Relaxed structures from a DFT study of the C vacancy at the C core of the Lomer edge dislocation in SiC (F-43m)

They can include metastable forms and reference structures, such as a clean host or a free molecule. Learned potentials proposed many of the starting structures, and made any amorphous part.

The defect in the dipole's cell (C279Si280, charge -1, net moment 0.9 μB), relaxed in r2SCAN:
559
Lattice="15.3561 -15.482 -1.5404 15.3562 15.482 1.5401 0 0 12.3218" pbc="T T T"
Si 15.29 -13.819 -0.006
C 13.879 -12.654 -0.011
C 16.954 -12.726 -0.003
Si 15.744 -9.399 -0.003
Si 18.827 -9.443 0
Si 12.73 -9.324 -0.008
Si 9.705 -9.239 -0.01
C 20.431 -8.354 0.002
C 14.27 -8.268 -0.004
C 17.31 -8.306 0.001
C 8.187 -8.202 0
C 11.251 -8.229 -0.002
Si 6.65 -5.161 0.001
Si 9.726 -5.161 -0.001
Si 12.734 -5.074 -0.002
Si 15.734 -4.989 0.001
Si 18.825 -4.946 0.006
Si 21.968 -4.879 0.004
Si 25.118 -4.879 -0.002
C 8.188 -4.176 0
C 5.179 -4.059 0.002
C 11.197 -4.059 -0.002
C 14.164 -3.909 0
C 17.218 -3.86 0.005
C 20.344 -3.786 0.011
C 26.746 -3.786 -0.006
C 23.544 -3.687 0.002
Si 7.039 -1.037 0
Si 9.34 -1.036 -0.001
Si 4.176 -0.676 0
Si 12.205 -0.675 0
Si 1.122 -0.582 -0.002
Si 15.26 -0.581 0.004
Si 18.368 -0.51 0.013
Si 28.727 -0.512 -0.009
Si 25.532 -0.355 -0.018
Si 21.569 -0.313 0.05
Si 24.707 2.263 1.329
C 15.056 -14.905 1.535
Si 14.054 -11.568 1.532
Si 17.114 -11.633 1.538
C 18.753 -10.563 1.54
C 15.65 -10.494 1.536
C 12.652 -10.382 1.53
Si 8.185 -7.187 1.537
Si 11.262 -7.198 1.531
Si 14.283 -7.198 1.536
Si 17.324 -7.192 1.541
Si 20.434 -7.202 1.542
Si 23.542 -7.205 1.54
C 6.641 -6.179 1.54
C 9.731 -6.178 1.537
C 12.769 -6.126 1.536
C 15.785 -6.085 1.54
C 18.867 -6.075 1.544
C 21.988 -6.035 1.543
Si 8.188 -3.172 1.54
Si 5.25 -3.016 1.541
Si 11.126 -3.014 1.538
Si 14.044 -2.821 1.54
Si 17.101 -2.755 1.545
Si 26.823 -2.656 1.531
Si 23.54 -2.525 1.541
C 6.771 -2.048 1.54
C 9.604 -2.047 1.539
C 3.928 -1.759 1.54
C 12.449 -1.758 1.539
C 15.469 -1.671 1.543
C 18.566 -1.609 1.55
C 28.523 -1.607 1.531
C 25.308 -1.463 1.523
Si 6.231 1.436 1.54
Si 10.148 1.435 1.539
Si 3.038 1.598 1.539
Si 13.339 1.597 1.54
Si 16.44 1.662 1.546
Si 27.59 1.761 1.524
C 8.187 2.411 1.54
C 4.773 2.655 1.54
C 11.602 2.656 1.539
C 14.777 2.757 1.542
C 26.332 3.079 1.514
Si 6.622 5.945 1.541
Si 9.753 5.944 1.539
Si 12.904 6.038 1.539
Si 15.986 6.082 1.543
Si 18.999 6.156 1.549
C 8.187 7.11 1.54
C 11.3 7.129 1.538
C 14.42 7.177 1.54
C 17.46 7.214 1.544
C 20.479 7.252 1.542
Si 18.999 10.407 1.542
Si 12.907 10.535 1.537
Si 15.999 10.493 1.54
C 14.516 11.623 1.537
C 17.569 11.573 1.54
Si 20.261 -2.656 1.551
C 21.779 -1.464 1.559
Si 19.492 1.759 1.557
C 17.851 2.828 1.551
C 20.754 3.077 1.568
Si 22.025 6.242 1.55
Si 22.373 2.255 1.753
Si 25.515 -0.312 3.032
C 24.322 1.151 2.98
C 24.99 5.182 3.036
Si 15.306 -13.82 3.075
C 13.906 -12.654 3.073
C 16.962 -12.726 3.078
Si 15.741 -9.399 3.076
Si 18.825 -9.443 3.08
Si 12.725 -9.327 3.069
Si 9.69 -9.248 3.051
C 20.429 -8.354 3.081
C 14.266 -8.27 3.074
C 17.308 -8.307 3.08
C 8.18 -8.2 3.076
C 11.241 -8.237 3.058
Si 6.648 -5.163 3.081
Si 9.725 -5.162 3.076
Si 12.732 -5.074 3.074
Si 15.733 -4.989 3.08
Si 18.823 -4.948 3.084
Si 21.965 -4.879 3.082
Si 25.115 -4.878 3.077
C 8.186 -4.177 3.079
C 5.178 -4.06 3.081
C 11.195 -4.059 3.077
C 14.163 -3.909 3.078
C 17.216 -3.86 3.084
C 20.341 -3.788 3.087
C 26.742 -3.784 3.07
C 23.541 -3.687 3.079
Si 7.037 -1.038 3.081
Si 9.338 -1.037 3.08
Si 4.174 -0.677 3.081
Si 12.203 -0.676 3.08
Si 1.118 -0.582 3.077
Si 15.255 -0.582 3.083
Si 18.359 -0.514 3.09
Si 28.718 -0.509 3.069
Si 21.55 -0.357 3.1
C 5.893 0.376 3.081
C 10.481 0.377 3.08
C 2.792 0.514 3.08
C 13.582 0.515 3.08
C 16.671 0.576 3.086
C 19.77 0.674 3.097
C 27.306 0.682 3.063
Si 8.186 3.579 3.08
Si 4.903 3.762 3.08
Si 11.469 3.763 3.079
Si 14.608 3.85 3.082
Si 17.655 3.915 3.09
Si 20.589 4.111 3.11
Si 23.434 4.141 3.134
Si 26.45 4.089 3.065
C 6.593 4.782 3.081
C 9.778 4.782 3.079
C 12.971 4.921 3.079
C 16.066 4.992 3.083
C 19.041 5.113 3.097
C 21.997 5.262 3.098
Si 11.294 8.28 3.078
Si 14.404 8.29 3.079
Si 17.444 8.284 3.083
Si 20.464 8.284 3.082
C 9.741 9.448 3.078
C 12.863 9.409 3.077
C 15.944 9.399 3.08
C 18.958 9.357 3.081
Si 14.63 12.726 3.076
Si 17.689 12.66 3.08
C 16.264 13.812 3.078
C 22.722 1.067 3.159
C 15.064 -14.907 4.615
Si 14.069 -11.565 4.614
Si 17.121 -11.631 4.618
C 18.757 -10.561 4.621
C 15.66 -10.491 4.617
C 12.671 -10.377 4.611
Si 8.186 -7.186 4.618
Si 11.262 -7.2 4.603
Si 14.284 -7.198 4.614
Si 17.324 -7.192 4.62
Si 20.434 -7.202 4.622
Si 23.541 -7.205 4.62
C 6.64 -6.178 4.621
C 9.731 -6.179 4.615
C 12.769 -6.128 4.609
C 15.785 -6.084 4.619
C 18.866 -6.075 4.623
C 21.987 -6.035 4.622
Si 8.187 -3.175 4.62
Si 5.25 -3.017 4.622
Si 11.125 -3.016 4.618
Si 14.042 -2.822 4.619
Si 17.097 -2.757 4.625
Si 20.253 -2.665 4.631
Si 26.819 -2.651 4.601
Si 23.534 -2.527 4.617
C 6.771 -2.049 4.621
C 9.603 -2.049 4.62
C 3.928 -1.76 4.621
C 12.447 -1.759 4.62
C 15.466 -1.672 4.622
C 18.562 -1.612 4.628
C 28.522 -1.605 4.609
C 21.767 -1.481 4.635
C 25.299 -1.45 4.588
Si 6.233 1.436 4.62
Si 10.144 1.435 4.62
Si 3.044 1.598 4.62
Si 13.328 1.597 4.621
Si 16.415 1.66 4.627
Si 19.432 1.756 4.637
Si 27.636 1.759 4.609
Si 24.813 2.092 4.586
C 8.185 2.41 4.62
C 4.776 2.655 4.621
C 11.596 2.656 4.62
C 14.762 2.758 4.622
C 17.812 2.829 4.63
C 20.694 3.047 4.644
C 26.371 3.046 4.606
Si 6.62 5.945 4.621
Si 9.751 5.944 4.62
Si 12.9 6.039 4.62
Si 15.98 6.084 4.624
Si 18.987 6.165 4.634
Si 22 6.271 4.633
C 8.186 7.11 4.62
C 11.297 7.13 4.619
C 14.415 7.178 4.62
C 17.45 7.22 4.627
C 20.458 7.271 4.628
Si 18.997 10.407 4.622
Si 12.905 10.536 4.615
Si 15.996 10.493 4.62
C 14.513 11.624 4.616
C 17.566 11.574 4.62
Si 22.24 2.068 4.701
C 23.521 3.307 4.712
Si 9.732 -9.201 6.149
C 26.742 -3.783 6.146
Si 25.53 -0.37 6.143
C 27.322 0.673 6.148
C 24.352 1.054 6.127
Si 26.47 4.098 6.148
Si 15.314 -13.821 6.156
C 13.915 -12.653 6.153
C 16.968 -12.725 6.158
Si 15.749 -9.396 6.157
Si 18.829 -9.442 6.161
Si 12.738 -9.319 6.15
C 20.432 -8.353 6.162
C 14.276 -8.265 6.155
C 17.314 -8.304 6.161
C 8.187 -8.194 6.161
C 11.272 -8.206 6.151
Si 6.649 -5.165 6.163
Si 9.726 -5.164 6.158
Si 12.733 -5.076 6.154
Si 15.733 -4.989 6.16
Si 18.822 -4.95 6.166
Si 21.965 -4.881 6.163
Si 25.117 -4.879 6.156
C 8.187 -4.179 6.16
C 5.179 -4.061 6.163
C 11.196 -4.061 6.158
C 14.163 -3.911 6.158
C 17.216 -3.861 6.164
C 20.338 -3.792 6.17
C 23.542 -3.69 6.158
Si 7.038 -1.039 6.161
Si 9.339 -1.038 6.16
Si 4.176 -0.677 6.161
Si 12.201 -0.677 6.16
Si 1.123 -0.583 6.158
Si 15.251 -0.585 6.164
Si 18.354 -0.519 6.171
Si 28.728 -0.515 6.152
Si 21.544 -0.38 6.184
C 5.896 0.376 6.161
C 10.48 0.376 6.16
C 2.797 0.514 6.16
C 13.578 0.514 6.161
C 16.664 0.575 6.166
C 19.759 0.67 6.176
C 22.719 1.046 6.215
Si 8.187 3.579 6.16
Si 4.906 3.762 6.161
Si 11.467 3.763 6.16
Si 14.606 3.851 6.163
Si 17.653 3.916 6.169
Si 20.604 4.1 6.181
Si 23.535 4.295 6.195
C 6.594 4.783 6.161
C 9.777 4.783 6.16
C 12.97 4.922 6.16
C 16.065 4.993 6.164
C 19.05 5.108 6.174
C 22.006 5.275 6.178
C 25.067 5.268 6.155
Si 11.293 8.281 6.158
Si 14.402 8.291 6.159
Si 17.441 8.287 6.166
Si 20.457 8.294 6.167
C 9.74 9.448 6.157
C 12.861 9.41 6.156
C 15.941 9.401 6.162
C 18.952 9.363 6.165
Si 14.629 12.727 6.155
Si 17.689 12.659 6.161
C 16.264 13.811 6.158
C 15.068 -14.907 7.696
Si 14.076 -11.564 7.693
Si 17.125 -11.631 7.699
C 18.76 -10.561 7.701
C 15.665 -10.489 7.697
C 12.68 -10.374 7.689
Si 8.188 -7.186 7.704
Si 11.274 -7.187 7.694
Si 14.29 -7.194 7.696
Si 17.328 -7.19 7.703
Si 20.436 -7.2 7.704
Si 23.543 -7.204 7.701
C 6.643 -6.179 7.706
C 9.734 -6.178 7.7
C 12.778 -6.119 7.697
C 15.79 -6.081 7.701
C 18.869 -6.073 7.707
C 21.989 -6.034 7.704
Si 8.189 -3.175 7.701
Si 5.252 -3.017 7.703
Si 11.127 -3.017 7.699
Si 14.042 -2.824 7.701
Si 17.098 -2.759 7.707
Si 20.255 -2.669 7.714
Si 26.83 -2.669 7.689
Si 23.54 -2.539 7.702
C 6.772 -2.049 7.701
C 9.605 -2.049 7.7
C 3.93 -1.759 7.702
C 12.447 -1.76 7.7
C 15.466 -1.673 7.704
C 18.562 -1.614 7.711
C 28.528 -1.612 7.692
C 21.771 -1.489 7.72
C 25.317 -1.488 7.684
Si 6.236 1.436 7.701
Si 10.144 1.435 7.7
Si 3.048 1.598 7.7
Si 13.329 1.597 7.701
Si 16.417 1.66 7.706
Si 19.437 1.755 7.714
Si 27.648 1.757 7.688
Si 22.255 2.078 7.742
Si 24.829 2.079 7.661
C 8.186 2.41 7.7
C 4.779 2.655 7.701
C 11.597 2.656 7.7
C 14.763 2.758 7.703
C 17.815 2.829 7.708
C 20.703 3.044 7.719
C 26.383 3.045 7.684
C 23.543 3.313 7.7
Si 6.622 5.945 7.702
Si 9.752 5.945 7.7
Si 12.901 6.039 7.7
Si 15.981 6.084 7.704
Si 18.991 6.162 7.712
Si 21.997 6.281 7.712
C 8.187 7.111 7.701
C 11.298 7.13 7.699
C 14.416 7.179 7.7
C 17.454 7.218 7.707
C 20.458 7.276 7.711
Si 18.999 10.405 7.708
Si 12.905 10.537 7.693
Si 15.997 10.493 7.701
C 14.514 11.624 7.696
C 17.568 11.572 7.704
Si 15.315 -13.821 9.235
C 13.918 -12.652 9.232
C 16.969 -12.725 9.238
Si 15.75 -9.396 9.238
Si 18.83 -9.442 9.242
Si 12.743 -9.316 9.228
Si 9.729 -9.21 9.229
C 20.433 -8.353 9.243
C 14.28 -8.262 9.235
C 17.315 -8.305 9.242
C 8.193 -8.199 9.245
C 11.272 -8.21 9.234
Si 6.651 -5.162 9.245
Si 9.728 -5.162 9.241
Si 12.735 -5.074 9.24
Si 15.735 -4.988 9.243
Si 21.968 -4.879 9.247
Si 25.119 -4.88 9.24
C 8.189 -4.177 9.242
C 5.18 -4.059 9.244
C 11.198 -4.06 9.24
C 14.165 -3.909 9.243
C 17.218 -3.859 9.248
C 26.749 -3.791 9.233
C 23.544 -3.69 9.245
Si 7.04 -1.038 9.241
Si 9.34 -1.038 9.24
Si 4.178 -0.677 9.241
Si 12.203 -0.677 9.241
Si 1.126 -0.583 9.239
Si 15.254 -0.584 9.244
Si 28.733 -0.517 9.232
Si 25.539 -0.379 9.22
C 5.897 0.377 9.241
C 10.482 0.376 9.24
C 2.799 0.514 9.24
C 13.581 0.515 9.241
C 16.668 0.575 9.246
C 27.328 0.672 9.227
C 24.367 1.047 9.188
Si 8.188 3.58 9.241
Si 4.909 3.763 9.241
Si 11.469 3.763 9.24
Si 14.609 3.85 9.243
Si 17.66 3.915 9.248
Si 26.481 4.101 9.222
Si 23.55 4.295 9.206
C 6.596 4.783 9.242
C 9.779 4.783 9.24
C 12.973 4.922 9.241
C 16.07 4.992 9.244
C 22.018 5.269 9.247
C 25.079 5.275 9.224
Si 11.295 8.281 9.239
Si 14.406 8.29 9.24
Si 17.446 8.283 9.248
C 9.743 9.449 9.239
C 12.864 9.41 9.236
C 15.946 9.399 9.243
Si 14.634 12.724 9.237
Si 17.691 12.659 9.242
C 16.267 13.811 9.239
Si 18.826 -4.946 9.251
C 20.345 -3.785 9.258
Si 18.359 -0.517 9.251
Si 21.554 -0.371 9.261
C 19.766 0.672 9.255
C 22.734 1.054 9.277
Si 20.614 4.096 9.255
C 19.058 5.105 9.251
Si 20.469 8.281 9.259
C 18.962 9.355 9.252
Si 24.844 2.069 10.703
C 23.564 3.307 10.688
C 15.061 -14.906 10.776
Si 14.074 -11.565 10.772
Si 17.122 -11.632 10.779
C 18.759 -10.562 10.782
C 15.664 -10.491 10.778
C 12.689 -10.369 10.765
Si 8.189 -7.187 10.785
Si 11.267 -7.197 10.78
Si 14.287 -7.197 10.779
Si 17.326 -7.191 10.784
Si 20.436 -7.201 10.785
Si 23.544 -7.205 10.782
C 6.644 -6.178 10.785
C 9.734 -6.179 10.781
C 12.773 -6.125 10.781
C 15.787 -6.084 10.783
C 18.869 -6.074 10.788
C 21.99 -6.035 10.786
Si 8.19 -3.173 10.782
Si 5.252 -3.015 10.783
Si 11.128 -3.015 10.78
Si 14.045 -2.821 10.783
Si 17.102 -2.755 10.789
Si 20.265 -2.651 10.802
Si 26.831 -2.665 10.773
Si 23.547 -2.527 10.786
C 6.773 -2.048 10.782
C 9.605 -2.048 10.781
C 3.93 -1.758 10.782
C 12.45 -1.759 10.781
C 15.47 -1.671 10.785
C 18.568 -1.607 10.794
C 28.528 -1.61 10.774
C 21.789 -1.451 10.816
C 25.32 -1.479 10.768
Si 6.236 1.436 10.781
Si 10.147 1.435 10.781
Si 3.048 1.598 10.78
Si 13.333 1.597 10.782
Si 16.424 1.661 10.787
Si 19.448 1.757 10.793
Si 27.652 1.758 10.766
Si 22.272 2.092 10.816
C 8.188 2.41 10.781
C 4.779 2.655 10.781
C 11.6 2.656 10.78
C 14.769 2.757 10.783
C 17.825 2.828 10.788
C 20.714 3.045 10.797
C 26.391 3.049 10.76
Si 6.623 5.945 10.782
Si 9.754 5.944 10.781
Si 12.905 6.039 10.781
Si 15.989 6.082 10.785
Si 19.004 6.153 10.794
Si 22.039 6.233 10.811
C 8.189 7.111 10.782
C 11.301 7.13 10.78
C 14.422 7.177 10.781
C 17.464 7.213 10.788
C 20.488 7.245 10.804
Si 19 10.407 10.788
Si 12.909 10.533 10.777
Si 16 10.492 10.782
C 14.517 11.623 10.779
C 17.57 11.573 10.783
C 24.364 1.07 12.246
C 5.895 0.377 12.322
C 10.483 0.377 12.321
C 2.795 0.515 12.321
C 13.585 0.515 12.322
C 16.677 0.577 12.327
C 19.781 0.681 12.34
C 27.316 0.675 12.305
Si 8.189 3.579 12.322
Si 4.907 3.762 12.322
Si 11.472 3.763 12.321
Si 14.617 3.849 12.324
Si 17.675 3.912 12.33
Si 20.635 4.087 12.338
Si 23.652 4.141 12.267
Si 26.496 4.112 12.294
C 6.596 4.782 12.322
C 9.781 4.783 12.321
C 12.977 4.921 12.321
C 16.08 4.99 12.326
C 19.077 5.1 12.333
C 25.088 5.265 12.304
Si 11.296 8.28 12.32
Si 14.407 8.289 12.321
Si 17.448 8.283 12.326
Si 20.469 8.283 12.331
C 9.743 9.448 12.321
C 12.865 9.408 12.319
C 15.947 9.399 12.322
C 18.962 9.356 12.326
Si 14.634 12.725 12.318
Si 17.691 12.66 12.322
C 16.267 13.812 12.32
C 22.765 1.152 12.424
C 22.096 5.181 12.366
